Relaxed point defects in GaN (P63mc)

Each is one defect in a periodic cell, named by the atoms that it adds and removes. Nearby atoms may have rearranged, and its site needn't be the most stable one. Unless it was free, the lattice is the bulk crystal's, which may come from another functional.

One N vacancy (Ga36N35, charge +3), loosely relaxed in r2SCAN:
71
Lattice="9.5448 0 0 4.7724 8.266 0 0 0 10.377" pbc="T T T"
Ga 4.768 2.742 0.01
Ga 6.37 5.515 0.01
Ga 12.712 5.514 0.01
N 7.941 2.766 1.949
N 3.182 0 1.951
N 6.366 0.001 1.951
N 1.602 2.763 1.952
N 4.772 2.757 1.959
N 3.182 5.51 1.959
N 6.363 5.511 1.959
N 9.545 5.512 1.951
N 4.774 8.25 1.951
Ga 9.543 1.837 2.202
Ga 3.194 1.824 2.572
Ga 6.351 1.826 2.571
Ga 4.772 4.592 2.585
Ga 7.959 4.612 2.571
Ga 11.13 4.611 2.572
Ga 6.382 7.344 2.573
Ga 9.546 7.35 2.585
Ga 12.71 7.343 2.572
N 3.185 1.823 4.532
N 6.369 1.825 4.531
N 4.775 4.597 4.543
N 7.972 4.605 4.531
N 11.123 4.606 4.532
N 6.38 7.361 4.531
N 9.549 7.353 4.538
N 12.718 7.361 4.532
Ga 4.775 2.768 5.199
Ga 3.191 5.51 5.2
Ga 6.356 5.509 5.201
Ga 9.548 5.54 5.21
Ga 7.978 8.259 5.209
Ga 11.12 8.26 5.208
Ga 1.891 2.932 5.312
Ga 7.661 2.933 5.311
Ga 4.776 7.928 5.312
N 3.184 -0.001 7.138
N 6.362 0 7.136
N 4.772 2.753 7.138
N 7.961 2.753 7.149
N 11.127 2.752 7.149
N 6.366 5.514 7.138
N 9.545 5.515 7.138
N 12.724 5.513 7.139
N 9.545 0.01 7.151
Ga 1.614 0.907 7.796
Ga 4.773 0.913 7.801
Ga 7.932 0.908 7.795
Ga 3.211 3.693 7.824
Ga 6.331 3.694 7.823
Ga 9.545 3.703 7.795
Ga 4.772 6.396 7.825
Ga 7.96 6.435 7.802
Ga 11.13 6.435 7.802
N 1.587 0.915 9.733
N 4.769 0.918 9.738
N 7.95 0.916 9.731
N 3.185 3.676 9.747
N 6.349 3.678 9.746
N 9.54 3.673 9.732
N 4.769 6.415 9.748
N 7.949 6.427 9.739
N 11.134 6.427 9.738
Ga 1.599 2.761 10.324
Ga 7.936 2.762 10.324
Ga 4.768 8.249 10.324
Ga 9.542 5.518 10.374
Ga 7.958 8.261 10.375
Ga 11.125 8.261 10.374

One N vacancy (Ga36N35, charge -3), loosely relaxed in r2SCAN:
71
Lattice="9.5448 0 0 4.7724 8.266 0 0 0 10.377" pbc="T T T"
Ga 3.165 0.005 0.025
Ga 6.408 0.001 0.02
Ga 7.95 2.739 0.002
Ga 1.595 2.753 0.017
Ga 4.774 2.756 0.013
Ga 3.205 5.548 0.021
Ga 6.337 5.531 0.011
Ga 9.539 5.511 0.001
Ga 0.142 0.113 0.222
N 7.888 2.814 1.928
N 6.373 5.42 1.935
N 9.545 5.516 1.947
N 4.752 2.73 1.962
N 11.123 2.763 1.964
N 12.717 5.533 1.96
N 7.92 8.247 1.972
N 11.184 8.239 1.961
Ga 9.422 1.638 2.398
Ga 6.063 7.316 2.449
Ga 3.144 1.816 2.585
Ga 6.376 1.818 2.582
Ga 4.759 4.589 2.581
Ga 7.952 4.594 2.586
Ga 11.142 4.597 2.582
Ga 9.551 7.357 2.581
Ga 13.008 7.449 2.696
N 3.184 1.842 4.546
N 6.361 1.836 4.549
N 9.551 1.844 4.508
N 7.96 4.598 4.544
N 11.133 4.598 4.538
N 9.549 7.349 4.538
N 6.374 7.35 4.523
N 4.767 4.587 4.551
N 12.69 7.325 4.671
Ga 9.546 0.006 5.139
Ga 11.115 2.755 5.148
Ga 7.943 8.256 5.148
Ga 7.979 2.747 5.154
Ga 4.772 2.753 5.186
Ga 6.365 5.535 5.159
Ga 9.549 5.514 5.182
Ga 12.718 5.503 5.207
Ga 11.128 8.265 5.202
N 0.016 0.01 7.113
N 4.769 2.751 7.141
N 7.956 2.758 7.121
N 11.143 2.776 7.108
N 6.365 5.512 7.122
N 9.549 5.516 7.137
N 7.976 8.265 7.11
N 6.355 0.006 7.155
N 3.181 5.498 7.158
Ga 1.609 0.933 7.748
Ga 4.773 0.918 7.814
Ga 7.973 0.914 7.79
Ga 3.182 3.674 7.812
Ga 6.364 3.678 7.78
Ga 9.55 3.67 7.774
Ga 7.951 6.438 7.778
Ga 11.143 6.433 7.792
Ga 4.774 6.451 7.799
N 1.692 0.981 9.64
N 7.968 0.914 9.709
N 6.356 3.678 9.715
N 9.546 3.68 9.722
N 7.952 6.432 9.726
N 11.132 6.427 9.734
N 4.77 6.463 9.722
N 4.79 0.909 9.757
N 3.19 3.696 9.751

One N vacancy (Ga36N35, charge +1), loosely relaxed in r2SCAN:
71
Lattice="9.5448 0 0 4.7724 8.266 0 0 0 10.377" pbc="T T T"
N 3.177 0.007 1.941
N 6.373 0.008 1.94
N 1.595 2.747 1.939
N 4.775 2.758 1.94
N 7.957 2.751 1.942
N 3.193 5.518 1.944
N 6.361 5.517 1.945
N 9.548 5.512 1.942
Ga 3.192 1.844 2.599
Ga 6.359 1.846 2.598
Ga 9.547 1.871 2.605
Ga 4.777 4.587 2.599
Ga 7.965 4.598 2.604
Ga 11.128 4.599 2.604
Ga 6.393 7.334 2.604
Ga 9.549 7.338 2.604
Ga 12.711 7.341 2.599
N 3.187 1.841 4.54
N 6.365 1.842 4.54
N 9.548 1.831 4.536
N 4.776 4.593 4.54
N 7.958 4.596 4.546
N 11.139 4.596 4.545
N 6.357 7.355 4.533
N 9.548 7.351 4.545
N 12.738 7.355 4.533
Ga 0.002 0.003 5.199
Ga 3.189 0.011 5.186
Ga 6.364 0.011 5.186
Ga 1.602 2.759 5.188
Ga 4.776 2.759 5.189
Ga 7.948 2.759 5.188
Ga 3.189 5.508 5.185
Ga 6.362 5.507 5.186
Ga 9.548 5.514 5.193
N 0 0.001 7.139
N 3.178 0 7.134
N 6.368 0.001 7.137
N 1.589 2.753 7.137
N 4.774 2.757 7.135
N 7.957 2.753 7.138
N 3.185 5.516 7.135
N 6.363 5.516 7.135
N 9.547 5.512 7.137
Ga 1.59 0.918 7.778
Ga 4.773 0.921 7.774
Ga 7.957 0.919 7.78
Ga 3.183 3.676 7.775
Ga 6.364 3.676 7.776
Ga 9.545 3.678 7.78
Ga 4.774 6.432 7.779
Ga 7.957 6.43 7.779
Ga 11.135 6.43 7.779
N 1.585 0.916 9.747
N 4.769 0.918 9.727
N 3.179 3.673 9.727
N 6.361 3.673 9.729
N 9.542 3.674 9.73
N 4.771 6.429 9.748
N 7.952 6.428 9.729
N 11.134 6.428 9.729
N 7.953 0.918 9.75
Ga 14.313 8.263 10.339
Ga 4.77 2.755 10.366
Ga 7.952 2.765 10.368
Ga 11.132 2.764 10.362
Ga 6.37 5.506 10.369
Ga 9.543 5.511 10.366
Ga 12.716 5.506 10.366
Ga 7.959 8.261 10.362
Ga 11.125 8.261 10.363

One N vacancy (Ga36N35, charge -1), loosely relaxed in r2SCAN:
71
Lattice="9.5448 0 0 4.7724 8.266 0 0 0 10.377" pbc="T T T"
Ga 1.576 2.73 0.017
Ga 7.979 2.712 0.016
Ga 3.194 5.524 0.015
Ga 11.181 8.259 0.007
Ga 4.984 8.113 0.124
N 3.221 0.023 1.933
N 6.323 0.036 1.943
N 4.72 2.786 1.946
N 6.381 5.457 1.926
N 9.548 5.517 1.944
N 11.042 2.699 1.975
N 7.902 2.784 1.952
N 12.74 5.635 1.974
Ga 6.281 7.384 2.31
Ga 3.139 1.843 2.588
Ga 6.318 1.872 2.595
Ga 4.759 4.63 2.582
Ga 7.963 4.592 2.598
Ga 11.135 4.602 2.589
Ga 9.549 7.348 2.599
Ga 9.364 1.69 2.678
Ga 12.784 7.597 2.658
N 6.313 7.383 4.391
N 3.169 1.858 4.537
N 4.759 4.604 4.534
N 7.952 4.608 4.549
N 11.133 4.605 4.535
N 9.539 7.358 4.549
N 6.347 1.857 4.556
N 9.533 1.881 4.63
N 12.703 7.358 4.61
Ga 3.142 0.004 5.116
Ga 6.351 5.556 5.115
Ga 6.351 0.022 5.212
Ga 9.537 0.02 5.182
Ga 4.754 2.775 5.185
Ga 7.936 2.776 5.218
Ga 11.131 2.779 5.193
Ga 9.545 5.519 5.187
Ga 12.716 5.52 5.181
N 1.599 2.766 7.143
N 4.764 2.763 7.137
N 3.177 5.499 7.132
N 6.376 5.51 7.082
N 9.554 5.507 7.137
N 4.8 8.25 7.133
N 7.96 8.26 7.086
N 6.385 0.007 7.168
N 7.958 2.735 7.173
Ga 1.61 0.92 7.765
Ga 4.777 0.92 7.768
Ga 8.006 0.891 7.844
Ga 3.178 3.678 7.811
Ga 6.366 3.673 7.772
Ga 9.55 3.67 7.793
Ga 4.782 6.409 7.755
Ga 7.956 6.431 7.76
Ga 11.145 6.427 7.788
N 1.658 0.928 9.689
N 4.818 0.915 9.713
N 6.385 3.625 9.715
N 9.547 3.668 9.738
N 4.793 6.333 9.671
N 7.963 6.421 9.712
N 11.141 6.423 9.734
N 8.081 0.837 9.821
N 3.171 3.672 9.766
Ga 3.224 0.001 10.361
Ga 4.774 2.75 10.374
Ga 6.383 5.463 10.362
Ga 9.549 5.505 10.373

One N vacancy (Ga36N35, charge +2, atomic moments summing to 0.5 μB), loosely relaxed in r2SCAN:
71
Lattice="9.5448 0 0 4.7724 8.266 0 0 0 10.377" pbc="T T T"
Ga 4.768 2.747 0.001
Ga 6.367 5.514 0.002
Ga 12.717 5.513 0
N 3.183 0 1.949
N 6.364 0.001 1.948
N 9.545 5.514 1.948
N 1.599 2.761 1.962
N 4.772 2.758 1.952
N 7.948 2.763 1.964
N 3.183 5.511 1.952
N 6.362 5.511 1.953
N 4.774 8.259 1.965
Ga 9.546 1.839 2.398
Ga 3.195 1.827 2.58
Ga 6.35 1.828 2.578
Ga 4.772 4.593 2.589
Ga 7.957 4.612 2.581
Ga 11.132 4.611 2.579
Ga 6.38 7.343 2.582
Ga 9.546 7.35 2.588
Ga 12.711 7.343 2.58
N 3.184 1.827 4.536
N 6.367 1.828 4.534
N 4.775 4.596 4.543
N 7.967 4.603 4.534
N 11.126 4.602 4.534
N 6.376 7.357 4.536
N 9.548 7.352 4.54
N 12.719 7.358 4.536
Ga 1.738 2.843 5.243
Ga 4.774 2.77 5.2
Ga 7.803 2.848 5.247
Ga 3.193 5.507 5.2
Ga 6.355 5.508 5.201
Ga 9.547 5.532 5.203
Ga 4.774 8.092 5.249
Ga 7.971 8.261 5.203
Ga 11.124 8.262 5.203
N 3.183 0 7.139
N 6.363 0.001 7.138
N 9.545 0.012 7.141
N 4.773 2.754 7.139
N 7.963 2.752 7.14
N 11.127 2.751 7.14
N 6.366 5.513 7.138
N 9.545 5.513 7.139
N 12.725 5.513 7.139
Ga 1.606 0.913 7.794
Ga 4.773 0.915 7.795
Ga 7.94 0.912 7.794
Ga 3.197 3.685 7.8
Ga 6.347 3.685 7.802
Ga 9.546 3.692 7.794
Ga 4.773 6.412 7.801
Ga 7.959 6.433 7.796
Ga 11.132 6.433 7.795
N 1.587 0.917 9.736
N 4.769 0.917 9.736
N 7.951 0.917 9.736
N 3.178 3.672 9.74
N 6.36 3.673 9.742
N 9.542 3.672 9.736
N 4.77 6.426 9.74
N 7.951 6.428 9.736
N 11.133 6.428 9.736
Ga 1.591 2.756 10.351
Ga 7.948 2.756 10.353
Ga 9.542 5.516 10.373
Ga 4.769 8.262 10.353
Ga 7.956 8.262 10.374
Ga 11.127 8.262 10.373

One N vacancy (Ga36N35, charge -2, atomic moments summing to 0.6 μB), loosely relaxed in r2SCAN:
71
Lattice="9.5448 0 0 4.7724 8.266 0 0 0 10.377" pbc="T T T"
Ga 3.156 0.001 0.02
Ga 6.393 0.002 0.016
Ga 1.607 2.778 0
Ga 4.771 2.758 0.003
Ga 6.337 5.545 0.013
Ga 12.746 5.552 0.015
Ga 9.586 0.205 0.162
N 1.605 2.774 1.948
N 7.906 2.805 1.925
N 6.365 5.439 1.945
N 9.549 5.514 1.945
N 4.765 2.704 1.952
N 3.183 5.49 1.954
N 7.875 8.225 1.974
N 11.229 8.223 1.969
Ga 9.494 1.705 2.344
Ga 3.154 1.806 2.588
Ga 6.388 1.81 2.584
Ga 4.77 4.554 2.589
Ga 7.955 4.598 2.593
Ga 11.138 4.598 2.594
Ga 6.106 7.282 2.593
Ga 9.551 7.348 2.587
Ga 12.989 7.335 2.674
N 9.55 1.804 4.436
N 3.188 1.831 4.541
N 6.365 1.829 4.542
N 7.963 4.592 4.548
N 11.134 4.591 4.545
N 9.551 7.346 4.537
N 4.774 4.577 4.553
N 6.384 7.333 4.579
N 12.707 7.324 4.634
Ga 7.984 2.735 5.132
Ga 11.115 2.737 5.132
Ga 4.775 2.743 5.185
Ga 3.183 5.495 5.21
Ga 6.366 5.509 5.192
Ga 9.549 5.513 5.185
Ga 4.778 8.26 5.166
Ga 7.957 8.256 5.173
Ga 11.133 8.261 5.19
N 3.198 0.001 7.127
N 6.354 0.004 7.142
N 9.552 0.024 7.124
N 4.772 2.746 7.139
N 7.958 2.763 7.099
N 11.137 2.77 7.097
N 6.354 5.521 7.149
N 9.547 5.52 7.137
N 3.191 5.515 7.164
Ga 1.605 0.935 7.757
Ga 4.773 0.915 7.811
Ga 7.955 0.928 7.77
Ga 3.184 3.677 7.785
Ga 6.363 3.679 7.772
Ga 9.548 3.674 7.766
Ga 7.951 6.438 7.786
Ga 11.14 6.437 7.79
Ga 4.774 6.474 7.826
N 1.66 0.978 9.668
N 7.922 0.953 9.689
N 3.198 3.708 9.729
N 6.341 3.702 9.713
N 9.545 3.684 9.717
N 7.951 6.433 9.731
N 11.132 6.432 9.734
N 4.776 0.908 9.763
N 4.768 6.538 9.783
Ga 7.933 2.775 10.367
Ga 9.54 5.515 10.375

One Ga vacancy (Ga35N36, charge -3), loosely relaxed in r2SCAN:
71
Lattice="9.5448 0 0 4.7724 8.266 0 0 0 10.377" pbc="T T T"
Ga 3.166 0.006 0.014
Ga 6.37 0.005 0.014
Ga 4.767 2.765 0.021
Ga 3.187 5.504 0.021
Ga 6.35 5.505 0.021
Ga 9.541 5.496 0.013
Ga 9.54 0.011 0.064
Ga 7.959 2.748 0.065
Ga 11.12 2.747 0.068
N 1.672 2.802 1.921
N 7.881 2.795 1.921
N 4.771 8.18 1.918
N 3.19 -0.001 1.954
N 4.777 2.747 1.961
N 6.374 5.518 1.96
N 9.547 5.518 1.953
N 12.719 5.52 1.961
N 11.128 8.263 1.954
Ga 3.131 1.861 2.579
Ga 6.419 1.858 2.578
Ga 7.966 4.533 2.576
Ga 11.129 4.537 2.578
Ga 4.774 4.596 2.576
Ga 9.545 7.348 2.589
Ga 6.318 7.39 2.577
Ga 12.772 7.389 2.578
N 3.193 1.841 4.549
N 6.364 1.84 4.549
N 4.777 4.598 4.544
N 7.958 4.602 4.548
N 11.143 4.604 4.549
N 6.371 7.35 4.549
N 9.549 7.352 4.549
N 12.728 7.351 4.549
N 9.552 1.844 4.667
Ga 9.549 0.057 5.146
Ga 8.002 2.736 5.144
Ga 11.099 2.738 5.145
Ga 3.177 0.01 5.174
Ga 6.375 0.01 5.173
Ga 4.779 2.754 5.166
Ga 6.375 5.52 5.164
Ga 9.549 5.505 5.173
Ga 12.726 5.521 5.165
N 3.183 0.002 7.136
N 6.363 0.001 7.135
N 1.607 2.766 7.144
N 4.774 2.757 7.125
N 7.941 2.765 7.144
N 3.183 5.513 7.125
N 6.365 5.513 7.124
N 9.546 5.512 7.136
N 4.774 8.251 7.145
Ga 1.579 0.929 7.784
Ga 4.773 0.926 7.785
Ga 7.967 0.928 7.784
Ga 3.184 3.677 7.787
Ga 6.365 3.677 7.786
Ga 9.546 3.661 7.783
Ga 4.774 6.431 7.786
Ga 7.952 6.429 7.785
Ga 11.141 6.429 7.785
N 1.588 0.916 9.723
N 4.768 0.917 9.731
N 7.948 0.916 9.722
N 3.186 3.678 9.715
N 6.35 3.678 9.715
N 9.541 3.673 9.723
N 4.768 6.418 9.714
N 7.951 6.429 9.732
N 11.132 6.428 9.731

One Ga vacancy (Ga35N36, charge -2, atomic moments summing to 0.7 μB), loosely relaxed in r2SCAN:
71
Lattice="9.5448 0 0 4.7724 8.266 0 0 0 10.377" pbc="T T T"
Ga 3.17 -0.001 0.009
Ga 6.37 0.004 0.009
Ga 9.537 0.005 0.04
Ga 7.956 2.745 0.029
Ga 11.119 2.745 0.003
Ga 4.775 2.758 0.01
Ga 3.186 5.513 0.011
Ga 6.348 5.505 0.014
Ga 9.538 5.503 0.007
N 1.735 2.841 1.89
N 7.858 2.819 1.898
N 4.778 8.171 1.905
N 4.769 2.747 1.958
N 6.369 5.514 1.955
N 9.54 5.521 1.953
N 12.718 5.511 1.958
N 7.959 8.257 1.954
N 11.132 8.263 1.953
Ga 3.161 1.818 2.611
Ga 6.418 1.842 2.594
Ga 4.778 4.598 2.586
Ga 7.957 4.558 2.589
Ga 11.113 4.588 2.61
Ga 6.323 7.374 2.586
Ga 9.548 7.351 2.599
Ga 12.767 7.394 2.589
N 6.365 1.841 4.549
N 4.775 4.595 4.544
N 7.956 4.602 4.548
N 6.37 7.348 4.547
N 12.729 7.35 4.547
N 3.189 1.84 4.558
N 9.557 1.849 4.64
N 11.14 4.602 4.557
N 9.549 7.352 4.553
Ga 9.551 0.061 5.146
Ga 8.005 2.737 5.149
Ga 3.176 0.003 5.185
Ga 6.376 0.008 5.181
Ga 11.097 2.738 5.167
Ga 4.78 2.757 5.177
Ga 6.371 5.519 5.173
Ga 9.543 5.508 5.186
Ga 12.73 5.522 5.176
N 3.184 0 7.142
N 6.363 0 7.139
N 4.772 2.754 7.132
N 7.941 2.764 7.143
N 6.364 5.511 7.128
N 9.545 5.513 7.142
N 12.725 5.511 7.131
N 4.774 8.252 7.141
N 1.606 2.764 7.157
Ga 1.579 0.922 7.779
Ga 4.774 0.922 7.787
Ga 7.966 0.926 7.777
Ga 3.186 3.677 7.787
Ga 6.364 3.676 7.78
Ga 9.542 3.664 7.778
Ga 4.773 6.431 7.779
Ga 7.949 6.427 7.786
Ga 11.139 6.43 7.786
N 1.589 0.912 9.725
N 4.768 0.914 9.736
N 7.948 0.914 9.72
N 3.186 3.676 9.729
N 6.349 3.676 9.716
N 9.539 3.675 9.725
N 4.767 6.417 9.713
N 7.948 6.426 9.734
N 11.13 6.427 9.735

One interstitial N atom (Ga36N37, charge +1, atomic moments summing to 1.5 μB), loosely relaxed in r2SCAN:
73
Lattice="9.5448 0 0 4.7724 8.266 0 0 0 10.377" pbc="T T T"
Ga 4.782 2.745 0.003
N 5.225 7.995 1.523
N 3.245 0.002 1.922
N 6.331 0.013 1.936
N 1.593 2.738 1.938
N 7.928 2.783 1.932
N 6.392 5.445 1.922
N 3.2 5.521 1.942
N 9.564 5.502 1.941
N 4.768 2.756 1.952
N 9.141 0.238 2.345
Ga 3.191 1.827 2.597
Ga 6.356 1.844 2.602
Ga 4.784 4.586 2.599
Ga 7.974 4.586 2.589
Ga 11.157 4.582 2.581
Ga 6.612 7.199 2.621
Ga 9.561 7.34 2.588
Ga 9.517 2.095 2.722
Ga 12.493 7.249 2.727
N 3.186 1.838 4.54
N 6.373 1.838 4.549
N 4.779 4.594 4.542
N 7.965 4.6 4.531
N 11.144 4.594 4.524
N 6.37 7.348 4.515
N 9.55 7.344 4.531
N 9.552 1.888 4.617
N 12.693 7.324 4.621
Ga 9.539 0.01 5.147
Ga 3.197 0.004 5.178
Ga 6.339 0.012 5.22
Ga 1.622 2.78 5.209
Ga 4.777 2.757 5.189
Ga 7.938 2.78 5.22
Ga 3.182 5.481 5.21
Ga 6.372 5.503 5.179
Ga 9.557 5.511 5.185
N 1.61 2.77 7.136
N 4.777 2.751 7.136
N 7.959 2.757 7.15
N 3.179 5.486 7.138
N 6.389 5.492 7.112
N 9.56 5.503 7.131
N 4.789 8.256 7.117
N 7.981 8.251 7.111
N 11.136 8.261 7.151
Ga 1.634 0.929 7.706
Ga 7.953 0.919 7.75
Ga 4.786 6.387 7.706
Ga 4.781 0.92 7.787
Ga 3.196 3.666 7.807
Ga 6.365 3.664 7.786
Ga 9.557 3.671 7.78
Ga 7.969 6.42 7.769
Ga 11.146 6.421 7.782
N 1.656 0.932 9.643
N 4.791 6.354 9.643
N 4.797 0.913 9.729
N 7.977 0.901 9.715
N 6.375 3.645 9.726
N 9.555 3.663 9.728
N 7.964 6.418 9.721
N 11.147 6.42 9.731
N 3.189 3.664 9.752
Ga 4.835 8.224 10.015
Ga 6.38 5.481 10.343
Ga 7.982 8.258 10.343
Ga 1.595 2.74 10.353
Ga 7.971 2.742 10.359
Ga 3.194 5.508 10.356
Ga 9.555 5.501 10.364
Ga 11.153 8.253 10.362

One interstitial N atom (Ga36N37, charge +3), loosely relaxed in r2SCAN:
73
Lattice="9.5448 0 0 4.7724 8.266 0 0 0 10.377" pbc="T T T"
Ga 4.769 2.75 0.014
N 9.556 0.519 1.517
N 3.181 0.001 1.949
N 1.613 2.763 1.946
N 7.924 2.765 1.941
N 3.19 5.486 1.946
N 6.358 5.48 1.938
N 6.372 0.003 1.954
N 4.77 2.743 1.966
N 9.547 5.508 1.95
N 4.775 7.846 2.188
Ga 3.195 1.837 2.635
Ga 6.342 1.838 2.638
Ga 4.769 4.558 2.634
Ga 7.958 4.6 2.601
Ga 11.139 4.598 2.6
Ga 9.548 7.351 2.594
Ga 9.541 2.273 2.753
Ga 6.703 7.131 2.761
Ga 12.395 7.136 2.77
N 7.96 4.597 4.534
N 11.139 4.596 4.535
N 9.55 7.348 4.534
N 3.183 1.837 4.564
N 6.367 1.839 4.566
N 9.545 1.855 4.573
N 4.776 4.591 4.564
N 6.381 7.339 4.591
N 12.712 7.34 4.601
Ga 3.222 0.021 5.222
Ga 6.329 0.022 5.225
Ga 9.547 0.005 5.197
Ga 1.623 2.777 5.221
Ga 4.774 2.754 5.215
Ga 7.926 2.778 5.222
Ga 3.185 5.471 5.228
Ga 6.365 5.471 5.226
Ga 9.55 5.516 5.201
N 7.951 2.773 7.146
N 11.141 2.772 7.144
N 6.38 5.495 7.145
N 9.549 5.508 7.137
N 12.715 5.495 7.148
N 7.976 8.255 7.145
N 11.118 8.257 7.147
N 0.002 -0.001 7.165
N 4.772 2.751 7.158
Ga 1.647 0.947 7.704
Ga 7.902 0.947 7.705
Ga 4.775 6.366 7.721
Ga 4.774 0.925 7.814
Ga 3.191 3.668 7.811
Ga 6.353 3.667 7.806
Ga 9.547 3.683 7.786
Ga 7.967 6.42 7.787
Ga 11.129 6.421 7.79
N 1.626 0.931 9.688
N 7.92 0.933 9.694
N 9.542 3.668 9.737
N 4.772 6.402 9.699
N 7.953 6.423 9.736
N 11.134 6.425 9.739
Ga 9.546 0.004 9.773
N 4.771 0.914 9.759
N 3.182 3.671 9.756
N 6.354 3.669 9.75
Ga 7.95 2.773 10.345
Ga 6.374 5.505 10.345
Ga 11.133 2.771 10.351
Ga 9.544 5.507 10.364
Ga 12.713 5.507 10.355
Ga 7.965 8.247 10.357
Ga 11.123 8.249 10.362

One interstitial N atom (Ga36N37, charge -1), relaxed in r2SCAN:
73
Lattice="9.5448 0 0 4.7724 8.266 0 0 0 10.377" pbc="T T T"
Ga 4.801 2.77 0.016
N 0.528 0.301 1.572
N 3.269 0.027 1.937
N 6.333 0.003 1.919
N 1.658 2.815 1.942
N 7.977 2.755 1.927
N 3.174 5.484 1.918
N 6.375 5.528 1.926
N 9.553 5.513 1.946
N 4.821 2.781 1.962
Ga 6.402 1.824 2.595
Ga 3.217 1.857 2.585
Ga 9.589 1.893 2.59
Ga 4.782 4.63 2.595
Ga 7.957 4.593 2.577
Ga 11.147 4.592 2.588
Ga 6.438 7.358 2.583
Ga 9.549 7.355 2.586
Ga 12.498 7.216 2.715
N 14.046 8.118 2.771
N 6.398 1.842 4.549
N 3.221 1.86 4.542
N 4.794 4.621 4.548
N 7.971 4.604 4.524
N 11.153 4.608 4.534
N 9.564 7.355 4.533
N 9.595 1.933 4.558
N 6.468 7.348 4.552
N 12.62 7.287 4.669
Ga 9.541 0.001 4.923
Ga 3.225 0.018 5.183
Ga 6.342 0.014 5.231
Ga 1.628 2.786 5.185
Ga 4.809 2.778 5.175
Ga 7.993 2.777 5.182
Ga 3.183 5.488 5.232
Ga 6.399 5.538 5.178
Ga 9.563 5.522 5.171
N 0.019 0.01 7.026
N 3.228 0.014 7.122
N 1.628 2.787 7.124
N 4.801 2.771 7.13
N 7.976 2.775 7.129
N 6.393 5.518 7.127
N 9.563 5.519 7.126
N 6.36 0.015 7.166
N 3.194 5.498 7.167
Ga 1.611 0.929 7.685
Ga 7.986 0.921 7.719
Ga 4.792 6.454 7.718
Ga 4.788 0.945 7.804
Ga 3.213 3.672 7.806
Ga 6.389 3.688 7.782
Ga 9.575 3.681 7.775
Ga 7.977 6.45 7.773
Ga 11.152 6.438 7.781
N 1.656 0.953 9.606
N 4.794 0.939 9.739
N 7.957 0.922 9.675
N 3.211 3.677 9.741
N 6.389 3.684 9.727
N 9.569 3.675 9.726
N 4.78 6.421 9.672
N 7.971 6.444 9.724
N 11.141 6.43 9.728
Ga 0.048 0.021 10.192
Ga 3.186 0.026 10.37
Ga 6.38 0.004 10.355
Ga 1.616 2.739 10.375
Ga 7.98 2.746 10.355
Ga 3.195 5.519 10.354
Ga 6.371 5.532 10.354
Ga 9.553 5.513 10.374

One interstitial N atom (Ga36N37, charge -3), loosely relaxed in r2SCAN:
73
Lattice="9.5448 0 0 4.7724 8.266 0 0 0 10.377" pbc="T T T"
Ga 4.738 2.734 0.041
Ga 7.967 2.733 0.042
Ga 6.352 5.531 0.043
N 11.129 2.843 1.835
N 8.027 8.216 1.838
N 14.233 8.216 1.844
N 6.356 0.004 1.934
N 3.183 5.499 1.934
N 9.528 5.5 1.934
N 4.737 2.734 1.974
N 7.981 2.728 1.975
N 6.355 5.548 1.976
Ga 6.356 1.847 2.605
Ga 4.78 4.58 2.605
Ga 7.931 4.578 2.605
Ga 11.129 4.586 2.561
Ga 9.537 7.344 2.562
Ga 12.72 7.343 2.561
Ga 3.064 1.769 2.702
Ga 9.647 1.77 2.707
Ga 6.359 7.471 2.71
N 1.585 0.921 3.65
N 11.133 4.567 4.512
N 9.525 7.355 4.513
N 12.737 7.353 4.512
N 6.36 1.838 4.55
N 4.774 4.589 4.551
N 7.946 4.587 4.551
N 3.407 1.963 4.708
N 9.312 1.964 4.718
N 6.362 7.083 4.718
Ga 0.109 0.063 5.065
Ga 3.063 0.064 5.065
Ga 1.587 2.614 5.059
Ga 9.541 5.507 5.137
Ga 12.722 5.506 5.139
Ga 11.132 8.264 5.139
Ga 4.878 2.816 5.277
Ga 7.839 2.815 5.28
Ga 6.359 5.383 5.281
N 1.586 2.745 7.104
N 9.54 5.506 7.104
N 12.718 5.506 7.106
N 7.947 8.263 7.107
N 11.13 8.258 7.106
N 14.311 8.26 7.112
N 4.814 2.779 7.221
N 7.898 2.78 7.224
N 6.358 5.449 7.224
Ga 4.758 0.915 7.748
Ga 3.171 3.66 7.747
Ga 9.544 3.66 7.746
Ga 7.944 6.432 7.748
Ga 1.584 0.912 7.751
Ga 7.957 0.914 7.751
Ga 4.771 6.431 7.75
Ga 11.129 6.424 7.756
Ga 6.356 3.67 7.938
N 1.578 0.908 9.701
N 4.772 0.916 9.696
N 7.93 0.915 9.699
N 3.181 3.671 9.695
N 9.523 3.671 9.695
N 4.76 6.405 9.699
N 7.944 6.406 9.696
N 11.124 6.42 9.716
N 6.353 3.665 9.85
Ga 11.124 2.76 10.337
Ga 7.954 8.25 10.338
Ga 14.292 8.249 10.342
Ga 6.351 0.002 10.369
Ga 3.178 5.495 10.369
Ga 9.524 5.496 10.369
